Relaxed structures from a DFT study of the etch step *OH + *OH → *O + H2O(g) (H2O forming from OH and a neighbouring OH; once the site has reacted with 2 HBr) on bare MgO(100)

They can include metastable forms, forms that only their symmetry keeps from distorting, and reference structures, such as a clean host or a free molecule. Many lattices were held, and may come from another functional. Learned potentials proposed many of the starting structures, and made any amorphous part.

A slab (2 Br, 2 H, 48 Mg and 48 O atoms), relaxed in r2SCAN+rVV10 with the first 32 atoms held:
100
Lattice="11.8655 0 0 0 11.8655 0 0 0 20" pbc="T T F"
O 1.464 1.476 6
O 4.431 1.476 6
O 7.397 1.476 6
O 10.364 1.476 6
Mg 2.948 2.96 6.04
Mg 5.915 2.96 6.04
Mg 8.881 2.96 6.04
Mg 11.847 2.96 6.04
O 1.464 4.442 6
O 4.431 4.442 6
O 7.397 4.442 6
O 10.364 4.442 6
Mg 2.948 5.926 6.04
Mg 5.915 5.926 6.04
Mg 8.881 5.926 6.04
Mg 11.847 5.926 6.04
O 1.464 7.408 6
O 4.431 7.408 6
O 7.397 7.408 6
O 10.364 7.408 6
Mg 2.948 8.892 6.04
Mg 5.915 8.892 6.04
Mg 8.881 8.892 6.04
Mg 11.847 8.892 6.04
O 1.464 10.375 6
O 4.431 10.375 6
O 7.397 10.375 6
O 10.364 10.375 6
Mg 2.948 11.859 6.04
Mg 5.915 11.859 6.04
Mg 8.881 11.859 6.04
Mg 11.847 11.859 6.04
O 2.941 0.012 8.129
O 11.858 0.007 8.144
Mg 1.455 1.465 8.087
Mg 4.443 1.469 8.113
Mg 7.399 1.473 8.108
Mg 10.357 1.455 8.117
O 0.005 2.96 8.149
O 2.925 2.957 8.149
O 5.912 2.956 8.105
O 8.883 2.963 8.105
Mg 7.396 4.445 8.108
Mg 10.352 4.449 8.114
Mg 1.474 4.453 8.089
Mg 4.437 4.464 8.118
O 2.938 5.91 8.144
O 5.92 5.93 8.105
O 8.883 5.926 8.108
O 11.854 5.906 8.129
Mg 1.476 7.406 8.127
Mg 4.433 7.41 8.12
Mg 7.396 7.413 8.111
Mg 10.355 7.418 8.108
O 2.953 8.895 8.107
O 5.919 8.894 8.104
O 8.876 8.889 8.104
O 11.842 8.888 8.107
Mg 1.454 10.377 8.127
Mg 4.44 10.365 8.108
Mg 7.399 10.37 8.11
Mg 10.362 10.373 8.119
O 5.912 11.857 8.108
O 8.875 11.853 8.104
O 4.45 1.462 10.223
O 7.395 1.475 10.214
O 10.333 1.471 10.173
Mg 11.692 2.943 10.203
Mg 3.105 2.973 10.203
Mg 5.946 2.963 10.187
Mg 8.85 2.954 10.187
O 4.462 4.447 10.175
O 7.402 4.442 10.215
O 10.349 4.455 10.225
Mg 5.932 5.932 10.194
Mg 8.866 5.93 10.191
Mg 11.784 6.001 10.197
O 1.453 7.405 10.191
O 4.466 7.445 10.206
O 7.402 7.407 10.218
O 10.348 7.414 10.214
Mg 2.944 8.896 10.195
Mg 5.924 8.895 10.192
Mg 8.871 8.889 10.191
Mg 11.85 8.887 10.194
O 10.329 10.338 10.204
O 1.476 10.378 10.191
O 4.447 10.369 10.214
O 7.393 10.375 10.217
Mg 3.012 11.783 10.196
Mg 5.932 11.851 10.19
Mg 8.864 11.851 10.193
O 1.559 1.556 10.312
O 1.374 4.358 10.31
Mg 3.051 6.037 10.365
Mg 11.743 11.745 10.363
H 1.342 1.363 11.281
H 1.588 4.551 11.279
Br 0.347 0.529 12.866
Br 2.571 5.387 12.868

A slab (2 Br, 2 H, 48 Mg and 48 O atoms), relaxed in r2SCAN+rVV10 with the first 32 atoms held:
100
Lattice="11.8655 0 0 0 11.8655 0 0 0 20" pbc="T T F"
O 1.464 1.476 6
O 4.431 1.476 6
O 7.397 1.476 6
O 10.364 1.476 6
Mg 2.948 2.96 6.04
Mg 5.915 2.96 6.04
Mg 8.881 2.96 6.04
Mg 11.847 2.96 6.04
O 1.464 4.442 6
O 4.431 4.442 6
O 7.397 4.442 6
O 10.364 4.442 6
Mg 2.948 5.926 6.04
Mg 5.915 5.926 6.04
Mg 8.881 5.926 6.04
Mg 11.847 5.926 6.04
O 1.464 7.408 6
O 4.431 7.408 6
O 7.397 7.408 6
O 10.364 7.408 6
Mg 2.948 8.892 6.04
Mg 5.915 8.892 6.04
Mg 8.881 8.892 6.04
Mg 11.847 8.892 6.04
O 1.464 10.375 6
O 4.431 10.375 6
O 7.397 10.375 6
O 10.364 10.375 6
Mg 2.948 11.859 6.04
Mg 5.915 11.859 6.04
Mg 8.881 11.859 6.04
Mg 11.847 11.859 6.04
O 5.9 0.003 8.141
O 11.862 0.004 8.141
Mg 1.451 1.466 8.087
Mg 4.444 1.464 8.088
Mg 7.396 1.464 8.124
Mg 10.365 1.463 8.124
O 2.948 2.945 8.143
O 0 2.954 8.129
O 5.894 2.955 8.13
O 8.881 2.967 8.102
Mg 7.407 4.449 8.108
Mg 1.454 4.454 8.111
Mg 4.442 4.457 8.111
Mg 10.354 4.45 8.107
O 2.948 5.919 8.113
O 5.915 5.923 8.109
O 8.881 5.927 8.106
O 11.847 5.923 8.109
Mg 1.461 7.416 8.109
Mg 4.434 7.413 8.109
Mg 7.402 7.413 8.111
Mg 10.361 7.411 8.111
O 2.949 8.89 8.102
O 5.918 8.886 8.107
O 8.882 8.883 8.103
O 11.844 8.887 8.106
Mg 1.449 10.371 8.121
Mg 4.449 10.372 8.122
Mg 7.401 10.371 8.121
Mg 10.362 10.373 8.12
O 8.881 11.853 8.107
O 2.948 0.023 8.151
O 7.398 1.489 10.181
O 10.362 1.488 10.182
Mg 5.999 3.018 10.2
Mg 8.879 2.951 10.187
Mg 11.764 3.016 10.199
Mg 2.948 3.113 10.181
O 1.45 4.46 10.228
O 4.447 4.459 10.227
O 7.41 4.458 10.215
O 10.352 4.457 10.214
Mg 5.923 5.945 10.191
Mg 8.882 5.932 10.191
Mg 11.839 5.944 10.191
Mg 2.948 5.964 10.191
O 1.465 7.407 10.215
O 4.432 7.407 10.216
O 7.398 7.402 10.219
O 10.366 7.401 10.218
Mg 2.95 8.871 10.185
Mg 5.922 8.88 10.195
Mg 8.883 8.88 10.193
Mg 11.845 8.879 10.195
O 7.427 10.34 10.205
O 10.337 10.34 10.205
O 1.463 10.354 10.183
O 4.436 10.354 10.185
Mg 2.949 11.709 10.215
Mg 8.882 11.858 10.198
O 1.545 1.561 10.301
O 4.345 1.557 10.302
Mg 6.024 11.759 10.364
Mg 11.739 11.759 10.363
H 1.339 1.364 11.273
H 4.556 1.363 11.274
Br 0.453 0.472 12.868
Br 5.457 0.485 12.868

A slab (2 Br, 2 H, 48 Mg and 48 O atoms), relaxed in r2SCAN+rVV10 with the first 32 atoms held:
100
Lattice="11.8655 0 0 0 11.8655 0 0 0 20" pbc="T T F"
O 1.464 1.476 6
O 4.431 1.476 6
O 7.397 1.476 6
O 10.364 1.476 6
Mg 2.948 2.96 6.04
Mg 5.915 2.96 6.04
Mg 8.881 2.96 6.04
Mg 11.847 2.96 6.04
O 1.464 4.442 6
O 4.431 4.442 6
O 7.397 4.442 6
O 10.364 4.442 6
Mg 2.948 5.926 6.04
Mg 5.915 5.926 6.04
Mg 8.881 5.926 6.04
Mg 11.847 5.926 6.04
O 1.464 7.408 6
O 4.431 7.408 6
O 7.397 7.408 6
O 10.364 7.408 6
Mg 2.948 8.892 6.04
Mg 5.915 8.892 6.04
Mg 8.881 8.892 6.04
Mg 11.847 8.892 6.04
O 1.464 10.375 6
O 4.431 10.375 6
O 7.397 10.375 6
O 10.364 10.375 6
Mg 2.948 11.859 6.04
Mg 5.915 11.859 6.04
Mg 8.881 11.859 6.04
Mg 11.847 11.859 6.04
O 2.949 0.016 8.149
O 5.895 -0.001 8.129
O 11.861 0.003 8.144
Mg 1.453 1.467 8.087
Mg 4.442 1.484 8.089
Mg 7.394 1.488 8.127
Mg 10.366 1.465 8.128
O 2.946 2.935 8.148
O 5.9 2.948 8.144
O 0 2.952 8.128
O 8.884 2.963 8.108
Mg 4.453 4.449 8.117
Mg 7.4 4.444 8.12
Mg 1.459 4.453 8.113
Mg 10.354 4.452 8.108
O 2.945 5.924 8.105
O 5.92 5.931 8.105
O 8.884 5.93 8.104
O 11.847 5.923 8.108
Mg 1.462 7.411 8.108
Mg 4.434 7.406 8.108
Mg 7.402 7.408 8.111
Mg 10.36 7.409 8.11
O 2.952 8.892 8.105
O 5.915 8.894 8.108
O 8.878 8.888 8.104
O 11.842 8.886 8.105
Mg 1.445 10.367 8.116
Mg 4.437 10.363 8.114
Mg 7.407 10.366 8.109
Mg 10.362 10.374 8.12
O 8.877 11.854 8.108
O 7.394 1.465 10.194
O 10.367 1.486 10.195
Mg 8.884 2.957 10.195
Mg 11.773 3.022 10.195
Mg 2.962 3.114 10.202
O 1.452 4.459 10.224
O 4.436 4.472 10.172
O 7.434 4.477 10.206
O 10.359 4.457 10.214
Mg 5.921 5.943 10.193
Mg 8.885 5.934 10.191
Mg 11.842 5.941 10.191
Mg 2.954 5.954 10.189
O 1.465 7.404 10.215
O 4.432 7.411 10.215
O 7.397 7.413 10.218
O 10.365 7.403 10.217
Mg 2.944 8.859 10.186
Mg 5.921 8.876 10.191
Mg 8.878 8.882 10.192
Mg 11.841 8.873 10.193
O 1.461 10.342 10.171
O 10.328 10.34 10.206
O 4.444 10.356 10.223
O 7.403 10.36 10.215
Mg 2.932 11.7 10.205
Mg 5.989 11.795 10.197
Mg 8.877 11.861 10.196
O 4.349 1.382 10.31
O 1.544 1.569 10.307
Mg 6.025 3.062 10.364
Mg 11.737 11.754 10.365
H 1.36 1.35 11.277
H 4.538 1.6 11.28
Br 0.563 0.34 12.865
Br 5.354 2.602 12.869

A slab (2 Br, 2 H, 48 Mg and 48 O atoms), relaxed in r2SCAN+rVV10 with the first 32 atoms held:
100
Lattice="11.8655 0 0 0 11.8655 0 0 0 20" pbc="T T F"
O 1.464 1.476 6
O 4.431 1.476 6
O 7.397 1.476 6
O 10.364 1.476 6
Mg 2.948 2.96 6.04
Mg 5.915 2.96 6.04
Mg 8.881 2.96 6.04
Mg 11.847 2.96 6.04
O 1.464 4.442 6
O 4.431 4.442 6
O 7.397 4.442 6
O 10.364 4.442 6
Mg 2.948 5.926 6.04
Mg 5.915 5.926 6.04
Mg 8.881 5.926 6.04
Mg 11.847 5.926 6.04
O 1.464 7.408 6
O 4.431 7.408 6
O 7.397 7.408 6
O 10.364 7.408 6
Mg 2.948 8.892 6.04
Mg 5.915 8.892 6.04
Mg 8.881 8.892 6.04
Mg 11.847 8.892 6.04
O 1.464 10.375 6
O 4.431 10.375 6
O 7.397 10.375 6
O 10.364 10.375 6
Mg 2.948 11.859 6.04
Mg 5.915 11.859 6.04
Mg 8.881 11.859 6.04
Mg 11.847 11.859 6.04
Mg 4.427 1.48 7.974
O 11.864 0.003 8.063
Mg 1.437 1.449 8.14
Mg 10.401 1.436 8.143
Mg 7.407 1.476 8.119
O 8.865 2.968 8.108
Mg 1.432 4.446 8.13
Mg 10.373 4.432 8.131
Mg 4.438 4.464 8.115
Mg 7.425 4.464 8.105
O 2.947 5.919 8.121
O 5.918 5.923 8.11
O 8.883 5.922 8.111
O 11.845 5.916 8.118
Mg 1.438 7.43 8.127
Mg 4.423 7.416 8.108
Mg 7.414 7.412 8.111
Mg 10.373 7.424 8.127
O 2.949 8.899 8.118
O 5.912 8.895 8.107
O 8.873 8.88 8.104
O 11.84 8.882 8.116
Mg 7.423 10.348 8.1
Mg 1.39 10.377 8.147
Mg 4.428 10.364 8.116
Mg 10.4 10.386 8.141
O 8.847 11.853 8.09
O 2.999 0.025 8.151
O 5.877 0.027 8.162
O 0.001 2.948 8.168
O 5.88 2.936 8.166
O 2.995 2.952 8.155
Mg 8.876 11.843 10.142
O 10.28 1.449 10.177
O 1.837 1.517 10.183
O 7.354 1.476 10.2
Mg 8.891 2.944 10.174
Mg 6.055 3.089 10.234
Mg 2.913 3.192 10.209
O 4.461 4.458 10.22
O 7.429 4.477 10.227
Mg 8.897 5.937 10.199
Mg 11.832 5.942 10.206
Mg 2.93 5.99 10.193
Mg 5.927 5.966 10.183
O 1.466 7.401 10.222
O 4.43 7.416 10.222
O 7.39 7.406 10.219
O 10.352 7.388 10.222
Mg 2.912 8.865 10.2
Mg 5.92 8.866 10.181
Mg 8.896 8.877 10.205
O 7.407 10.334 10.213
O 1.451 10.367 10.202
O 4.451 10.383 10.214
O 10.281 10.366 10.173
Mg 2.888 11.658 10.194
Mg 6.044 11.729 10.23
O 10.345 4.437 10.25
O 1.44 4.475 10.263
Mg 11.721 2.943 10.387
Mg 11.825 8.885 10.401
Mg 11.631 11.676 10.867
H 1.36 1.486 11.119
Br 4.518 1.488 11.763
O 0.289 1.51 12
H 0.492 1.469 12.937
Br 11.747 9.849 12.939

A slab (2 Br, 2 H, 48 Mg and 48 O atoms), relaxed in r2SCAN+rVV10 with the first 32 atoms held:
100
Lattice="11.8655 0 0 0 11.8655 0 0 0 20" pbc="T T F"
O 1.464 1.476 6
O 4.431 1.476 6
O 7.397 1.476 6
O 10.364 1.476 6
Mg 2.948 2.96 6.04
Mg 5.915 2.96 6.04
Mg 8.881 2.96 6.04
Mg 11.847 2.96 6.04
O 1.464 4.442 6
O 4.431 4.442 6
O 7.397 4.442 6
O 10.364 4.442 6
Mg 2.948 5.926 6.04
Mg 5.915 5.926 6.04
Mg 8.881 5.926 6.04
Mg 11.847 5.926 6.04
O 1.464 7.408 6
O 4.431 7.408 6
O 7.397 7.408 6
O 10.364 7.408 6
Mg 2.948 8.892 6.04
Mg 5.915 8.892 6.04
Mg 8.881 8.892 6.04
Mg 11.847 8.892 6.04
O 1.464 10.375 6
O 4.431 10.375 6
O 7.397 10.375 6
O 10.364 10.375 6
Mg 2.948 11.859 6.04
Mg 5.915 11.859 6.04
Mg 8.881 11.859 6.04
Mg 11.847 11.859 6.04
Mg 4.429 1.477 7.98
Mg 1.45 1.463 8.147
Mg 7.408 1.475 8.135
Mg 10.374 1.46 8.117
O 8.867 2.964 8.109
O 11.857 2.962 8.111
Mg 1.442 4.466 8.109
Mg 4.43 4.451 8.134
Mg 7.42 4.463 8.108
Mg 10.366 4.455 8.113
O 2.955 5.911 8.107
O 5.916 5.917 8.114
O 8.875 5.922 8.101
O 11.845 5.918 8.099
Mg 1.441 7.424 8.121
Mg 4.424 7.412 8.108
Mg 7.413 7.413 8.115
Mg 10.378 7.423 8.118
O 2.958 8.898 8.107
O 5.914 8.9 8.113
O 8.874 8.888 8.102
O 11.843 8.884 8.095
Mg 1.417 10.343 8.134
Mg 4.424 10.369 8.137
Mg 7.426 10.353 8.112
Mg 10.39 10.359 8.141
O 8.864 11.861 8.11
O 11.857 11.863 8.12
O 2.989 0.033 8.166
O 5.883 0.027 8.169
O 2.984 2.932 8.166
O 5.882 2.93 8.17
O 1.508 1.498 10.227
O 7.371 1.478 10.225
O 10.347 1.498 10.193
Mg 8.919 2.966 10.184
Mg 11.814 2.961 10.183
Mg 2.812 3.096 10.232
Mg 6.05 3.092 10.238
O 4.434 4.421 10.227
O 10.363 4.441 10.216
O 1.429 4.475 10.225
O 7.432 4.478 10.23
Mg 8.902 5.943 10.192
Mg 2.934 5.962 10.185
Mg 5.921 5.961 10.188
Mg 11.835 5.957 10.208
O 1.484 7.381 10.171
O 4.435 7.408 10.219
O 7.392 7.406 10.218
O 10.343 7.383 10.173
Mg 2.914 8.857 10.2
Mg 5.921 8.863 10.189
Mg 8.916 8.877 10.207
O 1.457 10.33 10.187
O 7.427 10.337 10.226
O 4.439 10.399 10.225
O 10.336 10.375 10.192
Mg 2.807 11.72 10.227
Mg 6.05 11.722 10.236
Mg 8.925 11.847 10.191
Mg 11.835 8.866 10.418
Mg 11.806 11.838 10.355
Br 4.438 1.478 11.715
O 11.781 11.788 12.435
H 11.762 10.837 12.739
H 0.604 0.345 12.958
Br 11.838 8.699 13.032

A slab (2 Br, 48 Mg and 47 O atoms), relaxed in r2SCAN+rVV10 with the first 32 atoms held:
97
Lattice="11.8655 0 0 0 11.8655 0 0 0 20" pbc="T T F"
O 1.464 1.476 6
O 4.431 1.476 6
O 7.397 1.476 6
O 10.364 1.476 6
Mg 2.948 2.96 6.04
Mg 5.915 2.96 6.04
Mg 8.881 2.96 6.04
Mg 11.847 2.96 6.04
O 1.464 4.442 6
O 4.431 4.442 6
O 7.397 4.442 6
O 10.364 4.442 6
Mg 2.948 5.926 6.04
Mg 5.915 5.926 6.04
Mg 8.881 5.926 6.04
Mg 11.847 5.926 6.04
O 1.464 7.408 6
O 4.431 7.408 6
O 7.397 7.408 6
O 10.364 7.408 6
Mg 2.948 8.892 6.04
Mg 5.915 8.892 6.04
Mg 8.881 8.892 6.04
Mg 11.847 8.892 6.04
O 1.464 10.375 6
O 4.431 10.375 6
O 7.397 10.375 6
O 10.364 10.375 6
Mg 2.948 11.859 6.04
Mg 5.915 11.859 6.04
Mg 8.881 11.859 6.04
Mg 11.847 11.859 6.04
Mg 4.413 1.488 7.991
Mg 1.463 1.503 8.149
Mg 7.405 1.48 8.138
Mg 10.386 1.492 8.125
O 2.982 2.929 8.148
O 8.868 2.961 8.115
O 11.846 2.959 8.111
Mg 1.449 4.435 8.116
Mg 10.385 4.437 8.129
Mg 7.415 4.458 8.114
O 2.959 5.933 8.1
O 5.914 5.915 8.119
O 8.877 5.93 8.108
O 11.836 5.94 8.095
Mg 1.455 7.402 8.111
Mg 4.428 7.401 8.103
Mg 7.405 7.405 8.116
Mg 10.367 7.403 8.108
O 2.95 8.898 8.11
O 5.918 8.898 8.113
O 8.882 8.89 8.109
O 11.844 8.892 8.105
Mg 1.447 10.363 8.108
Mg 4.43 10.372 8.132
Mg 7.418 10.358 8.11
Mg 10.37 10.376 8.115
O 11.851 11.85 8.109
O 8.871 11.855 8.114
O 2.989 0.006 8.153
O 5.886 0.024 8.171
O 5.885 2.928 8.176
Mg 4.402 4.427 8.158
O 1.442 4.537 10.117
Mg 11.832 0.008 10.2
O 1.509 1.423 10.162
O 7.386 1.474 10.223
O 10.355 1.469 10.218
Mg 8.922 2.965 10.194
Mg 6.035 3.089 10.249
O 7.424 4.476 10.232
O 10.346 4.456 10.213
Mg 2.929 5.948 10.178
Mg 5.91 5.947 10.194
Mg 8.897 5.932 10.194
Mg 11.841 5.927 10.199
O 1.464 7.423 10.213
O 4.432 7.409 10.218
O 7.396 7.408 10.224
O 10.362 7.413 10.221
Mg 2.939 8.859 10.184
Mg 5.917 8.859 10.185
Mg 8.899 8.878 10.191
Mg 11.84 8.881 10.19
O 1.437 10.331 10.223
O 7.435 10.337 10.23
O 4.436 10.381 10.22
O 10.367 10.374 10.221
Mg 2.814 11.73 10.23
Mg 6.051 11.726 10.239
Mg 8.921 11.859 10.19
O 4.425 4.421 10.255
Mg 11.824 2.98 10.409
Mg 2.713 3.101 10.487
Br 4.479 1.433 11.712
Br 0.97 3.078 12.854

A slab (2 Br, 48 Mg and 47 O atoms), relaxed in r2SCAN+rVV10 with the first 32 atoms held:
97
Lattice="11.8655 0 0 0 11.8655 0 0 0 20" pbc="T T F"
O 1.464 1.476 6
O 4.431 1.476 6
O 7.397 1.476 6
O 10.364 1.476 6
Mg 2.948 2.96 6.04
Mg 5.915 2.96 6.04
Mg 8.881 2.96 6.04
Mg 11.847 2.96 6.04
O 1.464 4.442 6
O 4.431 4.442 6
O 7.397 4.442 6
O 10.364 4.442 6
Mg 2.948 5.926 6.04
Mg 5.915 5.926 6.04
Mg 8.881 5.926 6.04
Mg 11.847 5.926 6.04
O 1.464 7.408 6
O 4.431 7.408 6
O 7.397 7.408 6
O 10.364 7.408 6
Mg 2.948 8.892 6.04
Mg 5.915 8.892 6.04
Mg 8.881 8.892 6.04
Mg 11.847 8.892 6.04
O 1.464 10.375 6
O 4.431 10.375 6
O 7.397 10.375 6
O 10.364 10.375 6
Mg 2.948 11.859 6.04
Mg 5.915 11.859 6.04
Mg 8.881 11.859 6.04
Mg 11.847 11.859 6.04
Mg 4.421 1.472 7.987
Mg 1.447 1.457 8.147
Mg 7.408 1.474 8.138
Mg 10.383 1.457 8.124
O 8.868 2.965 8.11
O 11.852 2.967 8.11
Mg 4.429 4.448 8.134
Mg 10.369 4.442 8.117
Mg 1.444 4.453 8.111
Mg 7.42 4.458 8.11
O 2.949 5.919 8.112
O 5.917 5.919 8.113
O 8.882 5.927 8.108
O 11.845 5.926 8.106
Mg 1.454 7.417 8.115
Mg 4.428 7.412 8.106
Mg 7.407 7.413 8.114
Mg 10.367 7.413 8.11
O 2.957 8.889 8.104
O 5.915 8.899 8.114
O 8.877 8.884 8.104
O 11.841 8.878 8.101
Mg 1.434 10.372 8.122
Mg 4.418 10.379 8.145
Mg 7.42 10.358 8.112
Mg 10.383 10.383 8.13
O 8.864 11.856 8.111
O 11.852 11.856 8.102
O 2.985 0.023 8.166
O 5.884 0.025 8.17
O 2.988 2.943 8.154
O 5.884 2.93 8.17
O 1.516 1.515 10.169
O 7.377 1.476 10.222
O 10.343 1.488 10.189
Mg 11.824 2.933 10.214
Mg 8.921 2.956 10.19
Mg 2.81 3.089 10.234
Mg 6.049 3.088 10.242
O 4.435 4.431 10.222
O 10.365 4.443 10.22
O 1.435 4.485 10.224
O 7.431 4.478 10.23
Mg 8.899 5.935 10.193
Mg 11.836 5.935 10.193
Mg 2.937 5.957 10.188
Mg 5.919 5.957 10.187
O 1.465 7.398 10.217
O 4.432 7.407 10.219
O 7.396 7.407 10.221
O 10.363 7.401 10.221
Mg 2.932 8.869 10.186
Mg 5.917 8.868 10.19
Mg 8.9 8.882 10.193
Mg 11.838 8.897 10.212
O 1.451 10.299 10.159
O 7.425 10.338 10.227
O 4.435 10.392 10.231
O 10.341 10.353 10.191
Mg 6.042 11.727 10.244
Mg 8.928 11.849 10.202
Mg 2.761 11.731 10.311
Mg 11.808 11.843 10.457
Br 4.447 1.49 11.699
Br 0.348 0.01 12.958

A slab (2 Br, 48 Mg and 47 O atoms), relaxed in r2SCAN+rVV10 with the first 32 atoms held:
97
Lattice="11.8655 0 0 0 11.8655 0 0 0 20" pbc="T T F"
O 1.464 1.476 6
O 4.431 1.476 6
O 7.397 1.476 6
O 10.364 1.476 6
Mg 2.948 2.96 6.04
Mg 5.915 2.96 6.04
Mg 8.881 2.96 6.04
Mg 11.847 2.96 6.04
O 1.464 4.442 6
O 4.431 4.442 6
O 7.397 4.442 6
O 10.364 4.442 6
Mg 2.948 5.926 6.04
Mg 5.915 5.926 6.04
Mg 8.881 5.926 6.04
Mg 11.847 5.926 6.04
O 1.464 7.408 6
O 4.431 7.408 6
O 7.397 7.408 6
O 10.364 7.408 6
Mg 2.948 8.892 6.04
Mg 5.915 8.892 6.04
Mg 8.881 8.892 6.04
Mg 11.847 8.892 6.04
O 1.464 10.375 6
O 4.431 10.375 6
O 7.397 10.375 6
O 10.364 10.375 6
Mg 2.948 11.859 6.04
Mg 5.915 11.859 6.04
Mg 8.881 11.859 6.04
Mg 11.847 11.859 6.04
Mg 1.465 1.477 7.986
Mg 7.399 1.501 8.111
O 5.899 2.961 8.105
O 8.897 2.961 8.103
Mg 1.465 4.442 8.143
Mg 4.474 4.447 8.127
Mg 7.399 4.428 8.116
Mg 10.323 4.447 8.127
O 2.947 5.917 8.117
O 5.907 5.942 8.095
O 8.888 5.941 8.095
O 11.849 5.917 8.117
Mg 1.465 7.404 8.11
Mg 4.441 7.403 8.112
Mg 7.398 7.403 8.108
Mg 10.354 7.403 8.112
O 2.947 8.898 8.114
O 5.914 8.89 8.105
O 8.881 8.89 8.105
O 11.848 8.898 8.114
Mg 1.464 10.372 8.139
Mg 4.453 10.36 8.108
Mg 7.398 10.374 8.112
Mg 10.342 10.361 8.109
O 5.896 11.843 8.102
O 8.899 11.843 8.103
O 0.016 0.021 8.173
O 2.914 0.022 8.173
Mg 4.458 1.49 8.153
Mg 10.338 1.49 8.154
O 0.016 2.926 8.176
O 2.916 2.926 8.176
O 7.396 1.426 10.112
O 7.397 4.499 10.115
O 4.406 1.465 10.235
O 10.392 1.464 10.235
Mg 3.103 3.087 10.25
Mg 11.695 3.086 10.25
O 1.466 4.421 10.231
O 4.464 4.487 10.24
O 10.336 4.487 10.238
Mg 2.962 5.948 10.194
Mg 5.939 5.93 10.191
Mg 8.858 5.927 10.193
Mg 11.833 5.948 10.194
O 1.465 7.407 10.225
O 4.43 7.412 10.218
O 7.398 7.422 10.216
O 10.365 7.411 10.218
Mg 2.958 8.858 10.188
Mg 5.931 8.881 10.19
Mg 8.864 8.88 10.19
Mg 11.836 8.858 10.188
O 4.464 10.334 10.227
O 10.331 10.334 10.228
O 1.465 10.388 10.23
O 7.397 10.364 10.214
Mg 3.089 11.729 10.245
Mg 11.707 11.728 10.245
Mg 5.956 11.863 10.187
Mg 8.84 11.864 10.19
Mg 6.012 2.97 10.393
Mg 8.789 2.97 10.411
Br 1.468 1.47 11.707
Br 7.466 2.949 12.832

A slab (2 Br, 48 Mg and 47 O atoms), relaxed in r2SCAN+rVV10 with the first 32 atoms held:
97
Lattice="11.8655 0 0 0 11.8655 0 0 0 20" pbc="T T F"
O 1.464 1.476 6
O 4.431 1.476 6
O 7.397 1.476 6
O 10.364 1.476 6
Mg 2.948 2.96 6.04
Mg 5.915 2.96 6.04
Mg 8.881 2.96 6.04
Mg 11.847 2.96 6.04
O 1.464 4.442 6
O 4.431 4.442 6
O 7.397 4.442 6
O 10.364 4.442 6
Mg 2.948 5.926 6.04
Mg 5.915 5.926 6.04
Mg 8.881 5.926 6.04
Mg 11.847 5.926 6.04
O 1.464 7.408 6
O 4.431 7.408 6
O 7.397 7.408 6
O 10.364 7.408 6
Mg 2.948 8.892 6.04
Mg 5.915 8.892 6.04
Mg 8.881 8.892 6.04
Mg 11.847 8.892 6.04
O 1.464 10.375 6
O 4.431 10.375 6
O 7.397 10.375 6
O 10.364 10.375 6
Mg 2.948 11.859 6.04
Mg 5.915 11.859 6.04
Mg 8.881 11.859 6.04
Mg 11.847 11.859 6.04
Mg 4.441 1.473 7.986
Mg 1.455 1.475 8.138
Mg 7.417 1.458 8.147
Mg 10.345 1.457 8.123
O 8.875 2.968 8.11
O 11.86 2.966 8.11
Mg 4.433 4.448 8.134
Mg 10.359 4.442 8.118
Mg 1.443 4.458 8.11
Mg 7.418 4.454 8.111
O 2.945 5.919 8.114
O 5.913 5.919 8.112
O 8.883 5.926 8.106
O 11.846 5.927 8.109
Mg 1.455 7.413 8.114
Mg 4.434 7.412 8.107
Mg 7.408 7.416 8.115
Mg 10.36 7.413 8.111
O 2.948 8.899 8.115
O 5.907 8.889 8.104
O 8.887 8.878 8.1
O 11.851 8.884 8.103
Mg 1.442 10.358 8.112
Mg 4.444 10.378 8.144
Mg 7.431 10.372 8.121
Mg 10.346 10.384 8.129
O 0 11.857 8.11
O 8.877 11.857 8.101
O 2.979 0.026 8.17
O 5.877 0.023 8.166
O 2.978 2.93 8.171
O 5.875 2.942 8.155
O 1.485 1.477 10.222
O 7.346 1.513 10.172
O 10.385 1.488 10.186
Mg 8.904 2.933 10.213
Mg 11.807 2.956 10.19
Mg 2.813 3.088 10.243
Mg 6.052 3.088 10.235
O 4.427 4.431 10.223
O 10.362 4.443 10.22
O 1.431 4.478 10.231
O 7.427 4.484 10.225
Mg 8.891 5.935 10.194
Mg 11.829 5.936 10.194
Mg 2.943 5.957 10.188
Mg 5.925 5.958 10.188
O 1.467 7.407 10.221
O 4.431 7.408 10.22
O 7.398 7.399 10.216
O 10.365 7.401 10.221
Mg 2.946 8.866 10.191
Mg 5.932 8.87 10.186
Mg 8.893 8.897 10.212
Mg 11.829 8.884 10.194
O 1.439 10.338 10.227
O 7.413 10.301 10.16
O 4.429 10.393 10.231
O 10.389 10.352 10.186
Mg 2.821 11.727 10.244
Mg 11.799 11.85 10.202
Mg 6.099 11.731 10.3
Mg 8.922 11.841 10.458
Br 4.414 1.489 11.699
Br 8.576 11.86 12.964
